Relaxed structures: R3m KBrO3(11-20) on Immm K2PtS2(011)

4 cells of KBrO3(11-20) on 5 of K2PtS2(011), with [1-102] along [11-1]; the film is strained by +1.3% and −4.3% in the plane and +1.6% along its normal. The learned potential PET-MAD placed the film on the substrate, for up to three pairs of terminations. DFT then relaxed up to 6 Å on each side of the interface, with the rest of the substrate held and the rest of the film rigid, and the same atoms of each slab alone.

The interface (28 Br, 68 K, 84 O, 20 Pt and 40 S atoms), relaxed in r2SCAN+rVV10:
240
Lattice="1.8051 5.8401 0 -16.2456 5.8401 0 0 0 56" pbc="T T F"
K -0.001 1.288 6.656
K -12.636 7.128 6.656
K -9.026 7.128 6.656
K -5.416 7.128 6.656
K -1.806 7.128 6.656
S -9.029 3.858 7.022
S -5.419 3.858 7.022
S -1.809 3.858 7.022
S -14.444 9.698 7.022
S -10.834 9.698 7.022
Pt -10.836 4.74 8.267
Pt -7.226 4.74 8.267
Pt -3.615 4.74 8.267
Pt -0.005 4.74 8.267
Pt -12.641 10.58 8.267
S -12.639 5.673 9.492
S -9.029 5.673 9.492
S -5.419 5.673 9.492
S -1.809 5.673 9.492
S -14.445 11.513 9.492
K -5.416 2.476 10.024
K -1.806 2.476 10.024
K -14.442 8.316 10.024
K -10.831 8.316 10.024
K -7.221 8.316 10.024
K -14.441 5.433 12.144
K -10.83 5.433 12.144
K -7.22 5.433 12.144
K -3.61 5.433 12.144
K 0 5.433 12.144
S -3.61 2.225 12.65
S 0 2.225 12.65
S -12.635 8.065 12.65
S -9.025 8.065 12.65
S -5.415 8.065 12.65
Pt -5.415 3.152 13.873
Pt -1.805 3.152 13.873
Pt -14.441 8.993 13.873
Pt -10.83 8.993 13.873
Pt -7.22 8.993 13.873
S -10.83 4.08 15.097
S -7.22 4.08 15.097
S -3.61 4.08 15.097
S 0 4.08 15.097
S -12.635 9.92 15.097
K 0 0.871 15.603
K -12.636 6.712 15.603
K -9.025 6.712 15.603
K -5.415 6.712 15.603
K -1.805 6.712 15.603
K -9.025 3.857 17.767
K -5.415 3.857 17.767
K -1.805 3.857 17.767
K -14.441 9.697 17.767
K -10.83 9.697 17.767
S -1.805 0.648 18.273
S -14.441 6.489 18.273
S -10.83 6.489 18.273
S -7.22 6.489 18.273
S -3.61 6.489 18.273
Pt -3.61 1.576 19.497
Pt 0 1.576 19.497
Pt -12.636 7.416 19.497
Pt -9.025 7.416 19.497
Pt -5.415 7.416 19.497
S -5.415 2.504 20.72
S -1.805 2.504 20.72
S -14.441 8.344 20.72
S -10.83 8.344 20.72
S -7.22 8.344 20.72
K -10.83 5.135 21.226
K -7.22 5.135 21.226
K -3.61 5.135 21.226
K 0 5.135 21.226
K -12.636 10.976 21.226
K -3.622 2.226 23.396
K 0.01 2.269 23.383
K -12.629 8.114 23.376
K -9.004 8.085 23.403
K -5.424 8.05 23.432
S -5.446 4.838 23.921
S -9.035 4.905 23.94
S -1.78 4.872 23.877
S -12.624 4.982 23.9
S -14.391 10.797 23.88
Pt -3.606 5.736 25.134
Pt 0.007 5.807 25.129
Pt -7.213 5.775 25.191
Pt -14.426 5.872 25.175
Pt -10.821 5.851 25.184
S -0.006 0.914 26.4
S -5.382 6.595 26.442
S -1.807 6.599 26.388
S -9.007 6.709 26.441
S -12.62 6.712 26.476
K -10.836 9.272 26.569
K -1.935 3.368 26.726
K -14.453 9.341 26.672
K -5.45 3.339 26.861
K -8.967 3.451 26.887
O -3.639 3.29 28.97
O -7.283 4.426 29.012
O -10.495 9.211 29.181
O -14.525 10.356 29.161
O -6.621 7.958 29.457
K -4.929 5.779 29.641
K -8.962 6.853 29.632
O -2.393 6.582 29.712
Br -15.953 6.027 29.767
O -14.302 6.139 29.752
Br -11.877 4.728 30.041
Br -3.639 2.202 30.235
Br -7.724 3.396 30.237
K -0.86 4.429 30.267
O -10.241 4.558 30.286
K -12.966 8.49 30.269
O -2.016 1.922 30.5
O -6.301 2.765 30.822
O 1.748 5.789 31.393
O -10.719 10.273 31.538
O -3.354 4.345 31.887
O -7.251 5.647 31.888
O -11.234 7.107 31.889
O -15.374 8.602 31.884
O -1.115 5.046 33.054
Br -2.766 5.27 33.127
K -13.908 6.134 33.131
Br -6.775 6.666 33.111
Br -10.805 8.136 33.13
Br -14.877 9.598 33.119
K -1.449 1.693 33.158
K -9.923 4.787 33.194
O -5.125 6.5 33.203
O -9.149 7.961 33.217
O -13.232 9.352 33.169
K -5.687 3.333 33.359
O 0.823 2.953 34.478
O -3.238 4.412 34.478
O -7.299 5.873 34.478
O -11.361 7.333 34.478
O -0.079 0.029 34.848
O -4.141 1.489 34.848
O -8.202 2.949 34.848
O -12.264 4.409 34.848
O -1.99 2.168 36.162
Br -3.634 2.394 36.161
O -6.052 3.628 36.162
Br -7.695 3.854 36.161
K -0.729 4.724 36.163
O -10.113 5.088 36.162
Br -11.756 5.314 36.161
K -4.791 6.184 36.163
O -14.174 6.548 36.162
Br -15.818 6.774 36.161
K -8.852 7.644 36.163
K -12.914 9.104 36.163
O -0.079 0.032 37.477
O -4.141 1.492 37.477
O -8.202 2.953 37.477
O -12.263 4.413 37.477
O 0.823 2.949 37.848
O -3.238 4.409 37.848
O -7.3 5.869 37.848
O -11.361 7.33 37.848
K -1.632 1.804 39.162
K -5.693 3.264 39.162
K -9.755 4.724 39.162
O -1.088 5.088 39.162
Br -2.731 5.314 39.161
K -13.816 6.184 39.162
O -5.149 6.548 39.162
Br -6.792 6.774 39.161
O -9.21 8.008 39.162
Br -10.854 8.234 39.161
O -13.272 9.468 39.162
Br -14.915 9.694 39.161
O 0.823 2.953 40.477
O -3.238 4.412 40.477
O -7.299 5.873 40.477
O -11.361 7.333 40.477
O -0.079 0.029 40.847
O -4.141 1.489 40.847
O -8.202 2.949 40.847
O -12.264 4.409 40.847
O -1.99 2.168 42.161
Br -3.634 2.394 42.16
O -6.052 3.628 42.161
Br -7.695 3.854 42.16
K -0.729 4.724 42.161
O -10.113 5.088 42.161
Br -11.756 5.314 42.16
K -4.791 6.184 42.161
O -14.174 6.548 42.161
Br -15.818 6.774 42.16
K -8.852 7.644 42.161
K -12.914 9.104 42.161
O -0.079 0.032 43.476
O -4.141 1.492 43.476
O -8.202 2.953 43.476
O -12.263 4.413 43.476
O 0.823 2.949 43.847
O -3.238 4.409 43.847
O -7.3 5.869 43.847
O -11.361 7.33 43.847
K -1.65 1.81 45.191
K -5.711 3.27 45.191
K -9.773 4.73 45.191
O -1.064 5.05 45.157
Br -2.715 5.287 45.163
K -13.834 6.19 45.191
O -5.125 6.51 45.157
Br -6.776 6.747 45.163
O -9.186 7.97 45.157
Br -10.838 8.207 45.163
O -13.248 9.43 45.157
Br -14.899 9.667 45.163
O 0.85 2.917 46.469
O -3.212 4.377 46.469
O -7.273 5.837 46.469
O -11.334 7.297 46.469
O -0.099 0.128 46.8
O -4.161 1.588 46.8
O -8.222 3.048 46.8
O -12.284 4.508 46.8
K -0.73 4.569 48.027
K -4.791 6.029 48.027
K -8.853 7.489 48.027
K -12.914 8.949 48.027
O -2.006 2.055 48.228
O -6.067 3.515 48.228
O -10.129 4.975 48.228
O -14.19 6.435 48.228
Br -3.668 2.052 48.324
Br -7.729 3.512 48.324
Br -11.791 4.972 48.324
Br -15.852 6.432 48.324
O -2.252 6.568 49.245
O -6.313 8.028 49.245
O -10.375 9.488 49.245
O -14.436 10.948 49.245

The strained slab of R3m KBrO3(11-20) alone (28 Br, 28 K and 84 O atoms), relaxed in r2SCAN+rVV10:
140
Lattice="1.8051 5.8401 0 -16.2456 5.8401 0 0 0 33.6" pbc="T T F"
O -2.228 6.537 6.742
O -6.289 7.997 6.742
O -10.351 9.457 6.742
O -14.412 10.917 6.742
Br -3.602 1.99 7.678
Br -7.664 3.45 7.678
Br -11.725 4.91 7.678
Br -15.787 6.37 7.678
O -1.94 1.955 7.751
O -6.002 3.416 7.751
O -10.063 4.876 7.751
O -14.124 6.336 7.751
K -0.689 4.509 7.949
K -4.751 5.969 7.949
K -8.812 7.429 7.949
K -12.873 8.889 7.949
O -0.025 0.049 9.198
O -4.086 1.509 9.198
O -8.148 2.969 9.198
O -12.209 4.429 9.198
O -3.161 4.311 9.492
O -7.223 5.771 9.492
O -11.284 7.231 9.492
O -15.345 8.691 9.492
K -1.596 1.742 10.792
K -5.658 3.202 10.792
K -9.719 4.662 10.792
O -1.009 4.97 10.801
Br -2.659 5.215 10.8
K -13.78 6.122 10.792
O -5.071 6.43 10.801
Br -6.72 6.675 10.8
O -9.132 7.89 10.801
Br -10.782 8.135 10.8
O -13.194 9.35 10.801
Br -14.843 9.595 10.8
O 0.88 2.878 12.115
O -3.182 4.338 12.115
O -7.243 5.798 12.115
O -11.304 7.258 12.115
O 1.782 5.795 12.486
O -2.279 7.255 12.486
O -6.341 8.715 12.486
O -10.402 10.175 12.486
O -1.934 2.094 13.8
Br -3.577 2.32 13.799
O -5.995 3.554 13.8
Br -7.638 3.78 13.799
K -0.673 4.65 13.8
O -10.057 5.014 13.8
Br -11.7 5.24 13.799
K -4.734 6.11 13.8
O -14.118 6.474 13.8
Br -15.761 6.7 13.799
K -8.796 7.57 13.8
K -12.857 9.03 13.8
O 1.782 5.798 15.115
O -2.279 7.258 15.115
O -6.34 8.718 15.115
O -10.402 10.178 15.115
O 0.88 2.875 15.485
O -3.182 4.335 15.485
O -7.243 5.795 15.485
O -11.305 7.255 15.485
K -1.575 1.73 16.799
K -5.637 3.19 16.799
K -9.698 4.65 16.799
O -1.031 5.014 16.799
Br -2.675 5.24 16.798
K -13.76 6.11 16.799
O -5.093 6.474 16.799
Br -6.736 6.7 16.798
O -9.154 7.934 16.799
Br -10.797 8.16 16.798
O -13.216 9.394 16.799
Br -14.859 9.62 16.798
O 0.88 2.878 18.114
O -3.182 4.338 18.114
O -7.243 5.798 18.114
O -11.304 7.258 18.114
O 1.782 5.795 18.485
O -2.279 7.255 18.485
O -6.341 8.715 18.485
O -10.402 10.175 18.485
O -1.934 2.094 19.799
Br -3.577 2.32 19.798
O -5.995 3.554 19.799
Br -7.638 3.78 19.798
K -0.673 4.65 19.799
O -10.057 5.014 19.799
Br -11.7 5.24 19.798
K -4.734 6.11 19.799
O -14.118 6.474 19.799
Br -15.761 6.7 19.798
K -8.796 7.57 19.799
K -12.857 9.03 19.799
O 1.782 5.798 21.114
O -2.279 7.258 21.114
O -6.34 8.718 21.114
O -10.402 10.178 21.114
O 0.88 2.875 21.484
O -3.182 4.335 21.484
O -7.243 5.795 21.484
O -11.305 7.255 21.484
K -1.593 1.735 22.828
K -5.655 3.195 22.828
K -9.716 4.655 22.828
O -1.007 4.975 22.795
Br -2.659 5.212 22.801
K -13.778 6.115 22.828
O -5.069 6.435 22.795
Br -6.72 6.672 22.801
O -9.13 7.895 22.795
Br -10.781 8.132 22.801
O -13.191 9.355 22.795
Br -14.843 9.592 22.801
O -3.155 4.302 24.107
O -7.217 5.762 24.107
O -11.278 7.222 24.107
O -15.339 8.682 24.107
O -0.043 0.054 24.438
O -4.104 1.514 24.438
O -8.166 2.974 24.438
O -12.227 4.434 24.438
K -0.673 4.494 25.665
K -4.735 5.954 25.665
K -8.796 7.414 25.665
K -12.858 8.874 25.665
O -1.949 1.981 25.865
O -6.011 3.441 25.865
O -10.072 4.901 25.865
O -14.134 6.361 25.865
Br -3.611 1.977 25.961
Br -7.673 3.437 25.961
Br -11.734 4.897 25.961
Br -15.796 6.357 25.961
O -2.196 6.494 26.882
O -6.257 7.954 26.882
O -10.318 9.414 26.882
O -14.38 10.874 26.882
